Relaxed structures from a DFT study of these cases:
- the reaction Al(HCOO)* + HCOOH(g) → Al(HCOO)2* + H* (on O) at a top Al atom (originally bonded to 3 O) on bare amorphous Al2O3
- a top Al atom (originally bonded to 3 O) carrying 1 HCOO (the surface has 1 H on its O atoms) on bare amorphous Al2O3
- a top Al atom (originally bonded to 3 O) carrying 2 HCOO (the surface has 2 H on its O atoms) on bare amorphous Al2O3

They can include metastable forms and reference structures, such as a clean host or a free molecule. Learned potentials proposed many of the starting structures, and made any amorphous part.

A slab (Al36C2H10O61), relaxed in r2SCAN+rVV10 with the first 52 atoms held:
109
Lattice="10.3634 0 0 -0.0736 10.699 0 0 0 30" pbc="T T F"
H 0.559 4.656 6
H 9.607 0.713 6.199
H 5.632 10.403 6.731
O 0.467 5.129 6.829
O 9.748 10.666 6.761
H 9.216 6.821 7.071
O 5.081 10.394 7.52
H 5.85 3.325 7.611
H 1.074 0.032 7.696
O 8.667 6.339 7.703
O 9.895 2.857 7.856
O 7.309 9.059 7.923
O 7.394 1.112 8.008
O 5.21 2.731 8.013
O 2.407 3.369 8.13
Al 9.449 4.684 8.081
Al 1.776 5.05 8.104
O 2.843 6.349 8.106
Al 8.641 10.293 8.097
O 1.708 0.529 8.281
Al 1.059 2.227 8.485
Al 5.694 1.061 8.626
O 7.882 4.029 8.639
O 9.609 8.793 8.656
Al 8.473 2.212 8.85
Al 5.698 9.097 8.78
Al 8.071 7.672 8.858
O 3.776 9.044 9.201
Al 3.864 3.176 9.336
O 0.419 4.942 9.326
O 9.387 0.712 9.424
Al 3.141 7.388 9.432
O 4.031 1.361 9.509
O 6.329 7.542 9.528
Al 2.936 10.63 9.5
O 5.972 10.427 9.972
Al 6.879 4.149 10.114
O 0.801 2.328 10.245
O 5.134 4.168 10.174
Al 10.305 8.272 10.16
O 1.593 7.613 10.329
O 9.011 7.104 10.36
O 7.605 2.534 10.503
O 2.728 4.054 10.619
Al 0.226 0.58 10.739
O 4.096 6.629 10.674
Al 0.954 4.024 10.781
O 1.936 10.629 10.955
O 7.274 5.504 11.122
Al 5.875 6.843 11.183
O 9.971 9.604 11.252
Al 4.009 4.947 11.604
Al 5.91 10.157 11.671
Al 8.966 6.064 11.782
Al 8.106 1.937 12.042
O 10.092 4.537 11.992
Al 1.805 7.163 12.027
O 6.291 8.421 12.129
O 9.786 1.449 12.164
O 0.043 7.26 12.403
O 7.223 0.468 12.516
O 4.405 10.563 12.506
O 2.389 5.596 12.612
O 4.587 3.536 12.731
O 5.189 5.988 12.665
Al 2.533 10.355 12.699
O 2.515 8.505 12.889
Al 10.168 8.96 13.06
O 2.374 1.575 13.155
O 7.648 3.029 13.339
Al 0.641 1.433 13.433
O 8.505 5.774 13.545
O 0.771 10.409 13.507
Al 3.519 2.668 13.836
Al 5.986 3.26 13.819
Al 9.736 4.439 13.771
Al 6.867 8.383 13.796
O 8.504 9.104 13.815
Al 7.728 10.691 14.156
Al 4.796 0.063 14.275
O 0.022 2.801 14.348
Al 2.292 5.343 14.365
Al 5.024 6.091 14.369
O 5.013 1.82 14.503
O 6.205 9.863 14.59
H 0.401 7.295 14.7
O 0.667 8.224 14.699
O 0.578 5.418 14.824
O 6.434 7.088 14.848
Al 2.504 8.408 14.774
O 3.262 10.004 14.774
O 2.93 3.869 14.897
O 6.026 4.661 14.942
O 3.397 6.697 14.866
Al 7.563 5.632 15.042
O 8.401 1.042 15.32
Al 9.139 2.531 15.567
O 8.777 4.277 15.613
Al 10.097 5.529 16.387
O 8.577 6.505 16.366
H 8.575 7.462 16.452
O 2.382 8.297 16.717
O 9.947 2.3 17.201
O 0.752 6.814 17.189
C 1.624 7.684 17.483
O 0.217 4.389 17.736
C 0.134 3.15 17.938
H 1.708 7.919 18.554
H 0.589 2.78 18.863

A slab (Al36C2H10O61), relaxed in r2SCAN+rVV10 with the first 52 atoms held:
109
Lattice="10.3634 0 0 -0.0736 10.699 0 0 0 30" pbc="T T F"
H 0.559 4.656 6
H 9.607 0.713 6.199
H 5.632 10.403 6.731
O 0.467 5.129 6.829
O 9.748 10.666 6.761
H 9.216 6.821 7.071
O 5.081 10.394 7.52
H 5.85 3.325 7.611
H 1.074 0.032 7.696
O 8.667 6.339 7.703
O 9.895 2.857 7.856
O 7.309 9.059 7.923
O 7.394 1.112 8.008
O 5.21 2.731 8.013
O 2.407 3.369 8.13
Al 9.449 4.684 8.081
Al 1.776 5.05 8.104
O 2.843 6.349 8.106
Al 8.641 10.293 8.097
O 1.708 0.529 8.281
Al 1.059 2.227 8.485
Al 5.694 1.061 8.626
O 7.882 4.029 8.639
O 9.609 8.793 8.656
Al 8.473 2.212 8.85
Al 5.698 9.097 8.78
Al 8.071 7.672 8.858
O 3.776 9.044 9.201
Al 3.864 3.176 9.336
O 0.419 4.942 9.326
O 9.387 0.712 9.424
Al 3.141 7.388 9.432
O 4.031 1.361 9.509
O 6.329 7.542 9.528
Al 2.936 10.63 9.5
O 5.972 10.427 9.972
Al 6.879 4.149 10.114
O 0.801 2.328 10.245
O 5.134 4.168 10.174
Al 10.305 8.272 10.16
O 1.593 7.613 10.329
O 9.011 7.104 10.36
O 7.605 2.534 10.503
O 2.728 4.054 10.619
Al 0.226 0.58 10.739
O 4.096 6.629 10.674
Al 0.954 4.024 10.781
O 1.936 10.629 10.955
O 7.274 5.504 11.122
Al 5.875 6.843 11.183
O 9.971 9.604 11.252
Al 4.009 4.947 11.604
Al 5.903 10.131 11.686
Al 8.943 6.022 11.762
Al 8.105 1.882 12.017
O 10.133 4.6 11.995
Al 1.841 7.163 12.048
O 9.799 1.369 12.196
O 6.293 8.409 12.173
O 7.309 0.348 12.437
O 0.121 7.333 12.477
O 2.447 5.614 12.634
O 5.209 5.963 12.647
O 4.406 10.515 12.599
O 4.511 3.49 12.737
Al 2.513 10.359 12.671
O 2.578 8.501 12.936
Al 10.075 8.988 12.905
O 2.313 1.408 13.312
O 7.493 2.827 13.31
O 8.54 5.864 13.483
Al 0.5 1.304 13.624
O 0.779 10.222 13.594
Al 5.919 3.235 13.839
Al 6.923 8.407 13.842
O 8.571 9.08 13.826
Al 3.458 2.604 13.865
Al 9.872 4.604 13.861
Al 7.962 0.034 14.089
O 0.228 2.943 14.258
Al 4.863 0.032 14.379
Al 2.367 5.319 14.399
Al 5.123 6.068 14.361
O 4.965 1.792 14.55
O 6.373 9.966 14.64
Al 2.769 8.303 14.716
O 2.969 3.839 14.928
O 6.069 4.663 14.911
O 0.698 5.577 14.851
O 3.518 6.668 14.888
O 6.487 7.098 14.868
O 9.094 0.993 14.964
Al 7.674 5.626 15.014
O 3.536 9.79 15.087
O 8.693 4.2 15.315
Al 9.367 2.638 15.505
O 1.138 8.059 15.497
H 0.73 8.914 15.682
O 8.816 6.649 16.138
Al 0.284 6.444 16.369
H 8.438 7.41 16.584
O 9.97 2.633 17.198
O 2.036 6.424 17.394
O 0.015 4.836 17.475
C 10.306 3.672 17.87
O 0.257 7.515 17.998
C 1.461 7.178 18.217
H 0.176 3.463 18.923
H 1.982 7.543 19.108

A slab (Al36C2H10O61), relaxed in r2SCAN+rVV10 with the first 52 atoms held:
109
Lattice="10.3634 0 0 -0.0736 10.699 0 0 0 30" pbc="T T F"
H 0.559 4.656 6
H 9.607 0.713 6.199
H 5.632 10.403 6.731
O 0.467 5.129 6.829
O 9.748 10.666 6.761
H 9.216 6.821 7.071
O 5.081 10.394 7.52
H 5.85 3.325 7.611
H 1.074 0.032 7.696
O 8.667 6.339 7.703
O 9.895 2.857 7.856
O 7.309 9.059 7.923
O 7.394 1.112 8.008
O 5.21 2.731 8.013
O 2.407 3.369 8.13
Al 9.449 4.684 8.081
Al 1.776 5.05 8.104
O 2.843 6.349 8.106
Al 8.641 10.293 8.097
O 1.708 0.529 8.281
Al 1.059 2.227 8.485
Al 5.694 1.061 8.626
O 7.882 4.029 8.639
O 9.609 8.793 8.656
Al 8.473 2.212 8.85
Al 5.698 9.097 8.78
Al 8.071 7.672 8.858
O 3.776 9.044 9.201
Al 3.864 3.176 9.336
O 0.419 4.942 9.326
O 9.387 0.712 9.424
Al 3.141 7.388 9.432
O 4.031 1.361 9.509
O 6.329 7.542 9.528
Al 2.936 10.63 9.5
O 5.972 10.427 9.972
Al 6.879 4.149 10.114
O 0.801 2.328 10.245
O 5.134 4.168 10.174
Al 10.305 8.272 10.16
O 1.593 7.613 10.329
O 9.011 7.104 10.36
O 7.605 2.534 10.503
O 2.728 4.054 10.619
Al 0.226 0.58 10.739
O 4.096 6.629 10.674
Al 0.954 4.024 10.781
O 1.936 10.629 10.955
O 7.274 5.504 11.122
Al 5.875 6.843 11.183
O 9.971 9.604 11.252
Al 4.009 4.947 11.604
Al 5.867 10.143 11.675
Al 8.963 6.06 11.752
Al 8.119 1.864 12.018
O 10.115 4.61 11.965
Al 1.884 7.172 12.025
O 6.233 8.414 12.146
O 9.793 1.406 12.152
O 7.286 0.363 12.407
O 0.143 7.267 12.428
O 4.405 10.599 12.591
O 4.576 3.457 12.724
O 2.425 5.616 12.676
O 5.191 5.956 12.661
Al 2.51 10.424 12.652
O 2.649 8.54 12.83
Al 10.198 8.914 13.003
O 2.278 1.508 13.321
O 8.529 5.882 13.472
O 0.838 10.285 13.474
Al 0.446 1.301 13.642
O 7.581 2.708 13.559
O 8.557 8.953 13.735
Al 9.923 4.655 13.791
Al 6.877 8.369 13.794
Al 3.457 2.644 13.871
Al 5.902 3.209 13.897
Al 7.93 10.591 13.987
O 0.024 2.95 14.2
Al 4.869 0.041 14.372
Al 5.047 6.049 14.377
Al 2.313 5.392 14.46
O 4.956 1.805 14.592
Al 2.69 8.379 14.63
O 6.381 9.942 14.584
O 9.191 0.853 14.743
O 6.425 7.096 14.847
O 3.086 3.957 14.905
O 6.09 4.66 14.91
O 3.468 6.731 14.927
O 0.963 8.182 14.945
Al 8.813 2.562 15.029
O 0.632 5.493 14.985
Al 7.62 5.707 14.988
O 3.518 9.823 15.043
H 0.646 7.286 15.13
O 8.773 4.326 15.32
O 8.661 6.437 16.349
Al 9.917 5.082 16.547
H 8.716 7.357 16.609
O 8.194 2.305 16.754
O 0.876 3.691 17.106
C 8.195 3.089 17.757
C 1.352 4.596 17.831
O 0.791 5.745 17.811
O 8.798 4.174 17.884
H 2.226 4.424 18.465
H 7.594 2.751 18.611

A slab (Al36C2H10O61), relaxed in r2SCAN+rVV10 with the first 52 atoms held:
109
Lattice="10.3634 0 0 -0.0736 10.699 0 0 0 30" pbc="T T F"
H 0.559 4.656 6
H 9.607 0.713 6.199
H 5.632 10.403 6.731
O 0.467 5.129 6.829
O 9.748 10.666 6.761
H 9.216 6.821 7.071
O 5.081 10.394 7.52
H 5.85 3.325 7.611
H 1.074 0.032 7.696
O 8.667 6.339 7.703
O 9.895 2.857 7.856
O 7.309 9.059 7.923
O 7.394 1.112 8.008
O 5.21 2.731 8.013
O 2.407 3.369 8.13
Al 9.449 4.684 8.081
Al 1.776 5.05 8.104
O 2.843 6.349 8.106
Al 8.641 10.293 8.097
O 1.708 0.529 8.281
Al 1.059 2.227 8.485
Al 5.694 1.061 8.626
O 7.882 4.029 8.639
O 9.609 8.793 8.656
Al 8.473 2.212 8.85
Al 5.698 9.097 8.78
Al 8.071 7.672 8.858
O 3.776 9.044 9.201
Al 3.864 3.176 9.336
O 0.419 4.942 9.326
O 9.387 0.712 9.424
Al 3.141 7.388 9.432
O 4.031 1.361 9.509
O 6.329 7.542 9.528
Al 2.936 10.63 9.5
O 5.972 10.427 9.972
Al 6.879 4.149 10.114
O 0.801 2.328 10.245
O 5.134 4.168 10.174
Al 10.305 8.272 10.16
O 1.593 7.613 10.329
O 9.011 7.104 10.36
O 7.605 2.534 10.503
O 2.728 4.054 10.619
Al 0.226 0.58 10.739
O 4.096 6.629 10.674
Al 0.954 4.024 10.781
O 1.936 10.629 10.955
O 7.274 5.504 11.122
Al 5.875 6.843 11.183
O 9.971 9.604 11.252
Al 4.009 4.947 11.604
Al 5.862 10.169 11.667
O 10.139 4.698 11.823
Al 8.917 5.992 11.758
Al 8.061 1.73 11.997
Al 1.836 7.186 12.097
O 9.79 1.403 12.172
O 6.276 8.435 12.152
O 7.177 0.351 12.448
O 5.168 5.972 12.62
O 0.107 7.365 12.572
O 4.395 10.58 12.599
Al 2.524 10.415 12.705
O 4.503 3.541 12.765
O 2.093 5.564 12.761
Al 10.122 9.068 12.93
O 2.602 8.526 12.96
O 2.306 1.529 13.345
O 7.581 2.871 13.371
Al 0.362 5.065 13.529
Al 0.498 1.418 13.619
O 8.816 5.648 13.569
O 0.816 10.326 13.554
Al 5.912 3.278 13.829
Al 6.971 8.605 13.767
Al 3.448 2.697 13.936
O 8.675 9.098 13.948
O 0.193 3.252 14.001
Al 4.99 0.116 14.349
Al 5.2 6.151 14.314
Al 8.923 2.945 14.529
O 5.011 1.879 14.558
O 6.631 7.157 14.679
O 9.264 1.231 14.832
O 6.176 4.732 14.83
Al 2.829 8.396 14.768
O 6.49 10.053 14.771
Al 7.773 5.698 14.965
O 3.687 6.746 15.003
O 3.667 9.872 15.043
Al 8.225 10.486 14.983
O 3.03 3.875 15.083
O 0.753 5.655 15.211
Al 2.51 5.437 15.437
O 1.374 8.149 15.624
O 8.493 4.105 15.808
O 8.77 6.712 16.157
Al 0.207 7.089 16.264
H 9.258 4.334 16.35
H 8.253 7.446 16.506
O 8.497 9.966 16.664
O 2.669 5.517 17.286
O 10.009 8.572 17.532
C 9.376 9.627 17.527
O 0.637 6.241 17.877
C 1.762 5.736 18.122
H 9.53 10.334 18.354
H 1.966 5.463 19.164

A slab (Al36C2H10O61), relaxed in r2SCAN+rVV10 with the first 52 atoms held:
109
Lattice="10.3634 0 0 -0.0736 10.699 0 0 0 30" pbc="T T F"
H 0.559 4.656 6
H 9.607 0.713 6.199
H 5.632 10.403 6.731
O 0.467 5.129 6.829
O 9.748 10.666 6.761
H 9.216 6.821 7.071
O 5.081 10.394 7.52
H 5.85 3.325 7.611
H 1.074 0.032 7.696
O 8.667 6.339 7.703
O 9.895 2.857 7.856
O 7.309 9.059 7.923
O 7.394 1.112 8.008
O 5.21 2.731 8.013
O 2.407 3.369 8.13
Al 9.449 4.684 8.081
Al 1.776 5.05 8.104
O 2.843 6.349 8.106
Al 8.641 10.293 8.097
O 1.708 0.529 8.281
Al 1.059 2.227 8.485
Al 5.694 1.061 8.626
O 7.882 4.029 8.639
O 9.609 8.793 8.656
Al 8.473 2.212 8.85
Al 5.698 9.097 8.78
Al 8.071 7.672 8.858
O 3.776 9.044 9.201
Al 3.864 3.176 9.336
O 0.419 4.942 9.326
O 9.387 0.712 9.424
Al 3.141 7.388 9.432
O 4.031 1.361 9.509
O 6.329 7.542 9.528
Al 2.936 10.63 9.5
O 5.972 10.427 9.972
Al 6.879 4.149 10.114
O 0.801 2.328 10.245
O 5.134 4.168 10.174
Al 10.305 8.272 10.16
O 1.593 7.613 10.329
O 9.011 7.104 10.36
O 7.605 2.534 10.503
O 2.728 4.054 10.619
Al 0.226 0.58 10.739
O 4.096 6.629 10.674
Al 0.954 4.024 10.781
O 1.936 10.629 10.955
O 7.274 5.504 11.122
Al 5.875 6.843 11.183
O 9.971 9.604 11.252
Al 4.009 4.947 11.604
Al 5.95 10.151 11.713
Al 8.936 6.015 11.784
O 10.062 4.517 11.945
Al 8.162 1.884 12.037
Al 1.75 7.176 12.04
O 9.84 1.329 12.201
O 6.293 8.408 12.168
O 2.269 5.613 12.51
O 0.038 7.323 12.487
O 7.238 0.46 12.622
O 5.278 5.873 12.553
Al 2.516 10.271 12.647
O 4.407 10.475 12.598
O 2.694 8.389 12.901
Al 9.975 8.981 12.908
O 7.805 3.03 13.305
O 3.931 4.025 13.307
O 2.329 1.311 13.418
O 8.537 5.73 13.532
O 0.88 10.047 13.483
Al 0.469 1.084 13.701
Al 9.718 4.32 13.74
Al 6.87 8.324 13.861
O 8.501 9.025 13.868
Al 3.438 2.51 14.011
Al 2.383 5.075 14.194
Al 5.115 5.664 14.23
O 0.132 2.768 14.337
Al 7.916 0.059 14.39
Al 4.806 10.619 14.369
O 4.961 1.734 14.481
Al 6.491 2.756 14.495
Al 3.012 8.107 14.612
O 6.331 9.82 14.712
O 0.676 5.287 14.75
O 3.551 6.361 14.825
O 6.403 6.896 14.751
O 9.53 0.61 14.883
O 6.151 4.424 15.027
Al 7.615 5.539 15.025
O 3.649 9.608 15.122
H 1.569 3.174 15.236
O 2.504 3.484 15.215
O 7.428 1.627 15.453
Al 9.116 2.286 15.478
O 8.839 4.167 15.531
O 1.486 7.891 15.566
Al 10.118 5.37 16.262
O 8.589 6.374 16.357
H 8.564 7.321 16.505
C 1.382 7.624 16.789
O 9.811 2.173 17.194
O 0.677 6.698 17.245
H 1.931 8.241 17.515
O 0.216 4.242 17.643
C -0.013 3.036 17.922
H 0.308 2.706 18.917
